Relaxed structures: Fm-3m SrF2(110) on R-3m LaSb5O12(10-14)

3 cells of SrF2(110) on 1 of LaSb5O12(10-14), with [1-1-2] along [1-210]; the film is strained by +3.0% and +0.3% in the plane and −1.4% along its normal. The learned potential PET-MAD placed the film on the substrate, for up to three pairs of terminations. DFT then relaxed up to 6 Å on each side of the interface, with the rest of the substrate held and the rest of the film rigid, and the same atoms of each slab alone.

The interface (54 F, 6 La, 72 O, 30 Sb and 27 Sr atoms), relaxed in r2SCAN+rVV10:
189
Lattice="7.285 0 0 0 10.0328 0 0 0 53.76" pbc="T T F"
O 6.77 6.853 7.316
Sb 1.395 6.345 7.6
O 0.045 0.133 8.218
Sb 0.007 2.056 8.285
O 6.149 7.578 8.402
O 1.693 7.929 8.65
O 1.347 5.138 9.189
O 5.78 2.18 9.547
Sb 0.101 8.704 9.515
O 1.456 2.24 9.591
O 5.606 5.07 9.586
La 3.761 3.837 9.796
O 3.626 1.197 10.55
Sb 7.187 5.265 10.695
O 5.926 9.453 10.687
O 1.364 9.505 10.823
O 0.037 7.252 10.901
Sb 5.441 1.246 11.285
Sb 1.82 1.316 11.325
O 3.579 5.37 11.69
Sb 3.642 7.369 11.691
O 4.994 3.119 11.875
O 2.269 3.16 11.876
O 7.256 1.448 12.037
O 5.054 0.375 13.022
O 5.095 7.429 13.022
La 0.008 8.916 13.003
O 2.187 0.461 13.08
Sb 3.637 3.921 13.073
O 2.218 7.477 13.05
O 0 6.421 14.022
O 2.272 4.724 14.226
O 5.013 4.724 14.226
Sb 3.642 0.519 14.429
O 3.642 2.501 14.428
Sb 1.821 6.568 14.771
Sb 5.464 6.568 14.771
O 0 0.602 15.114
Sb 0 2.583 15.112
O 1.371 8.411 15.316
O 5.914 8.411 15.316
O 3.642 6.715 15.52
O 1.438 2.691 16.471
O 5.847 2.691 16.471
La 3.642 4.196 16.49
O 1.438 5.702 16.509
O 5.847 5.702 16.509
Sb 0 9.213 16.49
O 3.642 1.678 17.46
O 1.371 10.014 17.664
O 5.914 10.014 17.664
Sb 0 5.809 17.868
O 0 7.791 17.866
Sb 1.821 1.825 18.209
Sb 5.464 1.825 18.209
O 3.642 5.891 18.552
Sb 3.642 7.873 18.551
O 2.272 3.668 18.754
O 5.013 3.668 18.754
O 0 1.972 18.958
O 2.204 0.959 19.947
O 5.081 0.959 19.947
Sb 3.642 4.47 19.928
O 2.204 7.98 19.91
O 5.081 7.98 19.91
La 0 9.486 19.928
O 0 6.968 20.899
O 2.272 5.271 21.102
O 5.013 5.271 21.102
Sb 3.642 1.066 21.306
O 3.642 3.048 21.305
Sb 1.821 7.114 21.647
Sb 5.464 7.114 21.647
O 0 1.149 21.99
Sb 0 3.13 21.989
O 1.371 8.958 22.193
O 5.914 8.958 22.193
O 3.642 7.261 22.396
O 5.813 3.172 23.304
Sb 7.282 9.761 23.347
O 1.405 3.298 23.402
La 3.631 4.764 23.405
O 5.848 6.226 23.383
O 1.436 6.25 23.381
O 3.605 2.197 24.398
O 5.903 0.485 24.532
O 1.331 0.551 24.541
Sb 7.282 6.299 24.728
O 7.27 8.303 24.733
Sb 5.464 2.335 25.066
Sb 1.785 2.423 25.134
O 5.014 4.194 25.536
O 3.541 6.456 25.538
Sb 3.395 8.442 25.676
O 7.254 2.517 25.832
O 2.322 4.217 25.8
La 0.05 9.802 26.669
O 2.092 1.469 26.845
O 5.119 1.453 26.815
Sb 3.843 5.029 26.884
O 1.946 8.57 26.975
O 4.879 8.592 27.055
O 5.585 5.891 27.466
Sb 3.611 1.523 28.065
O 3.731 3.511 28.163
O 3.245 6.226 28.408
Sb 4.94 7.336 28.588
F 6.825 8.237 28.738
O 4.262 8.471 29.93
Sr 1.717 7.765 30.046
F 5.605 6.226 30.14
F 1.087 0.116 30.215
F 6.267 3.343 30.475
Sr 3.962 4.308 30.537
Sr 6.172 0.998 30.605
F 3.929 1.907 30.663
F 1.988 5.593 30.955
F 0.075 7.121 32.181
Sr 0.216 4.451 32.274
F 2.587 8.481 32.289
F 5.038 0.064 32.443
Sr 2.524 0.926 32.363
F 0.176 1.776 32.432
F 2.534 3.414 32.434
Sr 4.968 7.641 32.374
F 5.056 5.175 32.518
Sr 1.321 7.66 34.315
F 1.324 0.111 34.384
Sr 6.203 0.977 34.43
F 3.786 1.766 34.376
F 6.205 3.474 34.366
Sr 3.761 4.295 34.404
F 1.331 5.183 34.358
F 3.727 6.833 34.369
F 6.199 8.47 34.395
F 4.959 0.126 36.387
Sr 2.545 0.962 36.388
F 0.133 1.796 36.388
F 2.531 3.47 36.387
Sr 0.117 4.306 36.388
F 4.99 5.141 36.388
F 0.103 6.814 36.387
Sr 4.974 7.65 36.388
F 2.561 8.485 36.388
F 1.317 0.126 38.4
Sr 6.188 0.962 38.401
F 3.776 1.796 38.4
F 6.173 3.47 38.4
Sr 3.76 4.306 38.401
F 1.347 5.141 38.4
F 3.745 6.814 38.4
Sr 1.331 7.65 38.401
F 6.204 8.485 38.4
F 4.959 0.126 40.412
Sr 2.545 0.962 40.413
F 0.133 1.796 40.413
F 2.531 3.47 40.412
Sr 0.117 4.306 40.413
F 4.99 5.141 40.413
F 0.103 6.814 40.412
Sr 4.974 7.65 40.413
F 2.561 8.485 40.413
F 1.321 0.13 42.439
Sr 6.188 0.962 42.401
F 3.777 1.795 42.438
F 6.178 3.475 42.439
Sr 3.76 4.307 42.401
F 1.349 5.139 42.438
F 3.749 6.819 42.439
Sr 1.332 7.651 42.401
F 6.206 8.483 42.438
F 4.956 0.123 44.413
F 0.138 1.802 44.411
F 2.528 3.467 44.413
F 4.995 5.146 44.411
F 0.1 6.812 44.413
F 2.567 8.49 44.411
Sr 2.545 0.964 44.51
Sr 0.117 4.308 44.51
Sr 4.974 7.652 44.51
Sr 6.189 0.965 46.285
Sr 3.761 4.309 46.285
Sr 1.333 7.654 46.285
F 1.23 0.079 46.42
F 3.871 1.85 46.419
F 6.086 3.423 46.42
F 1.443 5.194 46.419
F 3.658 6.767 46.42
F 6.299 8.538 46.419

The strained slab of Fm-3m SrF2(110) alone (54 F and 27 Sr atoms), relaxed in r2SCAN+rVV10:
81
Lattice="7.285 0 0 0 10.0328 0 0 0 30.24" pbc="T T F"
F 1.231 0.066 7.102
F 3.873 1.835 7.099
F 6.088 3.412 7.101
F 1.445 5.184 7.097
F 3.659 6.756 7.1
F 6.3 8.526 7.099
Sr 6.193 0.952 7.234
Sr 3.766 4.296 7.234
Sr 1.336 7.641 7.234
Sr 2.549 0.954 9.008
Sr 0.121 4.299 9.007
Sr 4.976 7.643 9.008
F 4.962 0.114 9.109
F 0.142 1.794 9.109
F 2.533 3.46 9.108
F 4.998 5.138 9.109
F 0.104 6.804 9.109
F 2.57 8.482 9.109
F 1.324 0.124 11.085
Sr 6.191 0.955 11.122
F 3.778 1.788 11.083
F 6.18 3.467 11.086
Sr 3.762 4.299 11.121
F 1.351 5.132 11.085
F 3.751 6.812 11.085
Sr 1.334 7.643 11.121
F 6.206 8.476 11.085
F 4.961 0.12 13.11
Sr 2.547 0.956 13.111
F 0.135 1.791 13.11
F 2.533 3.464 13.11
Sr 0.119 4.3 13.111
F 4.992 5.135 13.11
F 0.105 6.808 13.11
Sr 4.976 7.644 13.111
F 2.564 8.479 13.11
F 1.319 0.12 15.122
Sr 6.19 0.956 15.123
F 3.778 1.791 15.123
F 6.175 3.464 15.122
Sr 3.762 4.3 15.123
F 1.349 5.135 15.123
F 3.747 6.808 15.122
Sr 1.333 7.644 15.123
F 6.206 8.479 15.123
F 4.961 0.12 17.134
Sr 2.547 0.956 17.135
F 0.135 1.791 17.135
F 2.533 3.464 17.134
Sr 0.119 4.3 17.135
F 4.992 5.135 17.135
F 0.105 6.808 17.134
Sr 4.976 7.644 17.135
F 2.564 8.479 17.135
Sr 6.19 0.957 19.124
Sr 3.762 4.301 19.124
Sr 1.334 7.645 19.124
F 1.323 0.125 19.161
F 3.78 1.789 19.16
F 6.18 3.469 19.161
F 1.351 5.133 19.16
F 3.751 6.813 19.161
F 6.208 8.478 19.16
F 4.958 0.117 21.135
F 0.14 1.796 21.133
F 2.53 3.462 21.135
F 4.997 5.14 21.133
F 0.102 6.806 21.135
F 2.569 8.485 21.133
Sr 2.547 0.958 21.232
Sr 0.119 4.302 21.232
Sr 4.976 7.647 21.232
Sr 6.191 0.959 23.007
Sr 3.763 4.303 23.007
Sr 1.335 7.648 23.007
F 1.232 0.073 23.143
F 3.873 1.844 23.142
F 6.088 3.417 23.143
F 1.445 5.188 23.142
F 3.66 6.761 23.143
F 6.301 8.533 23.142
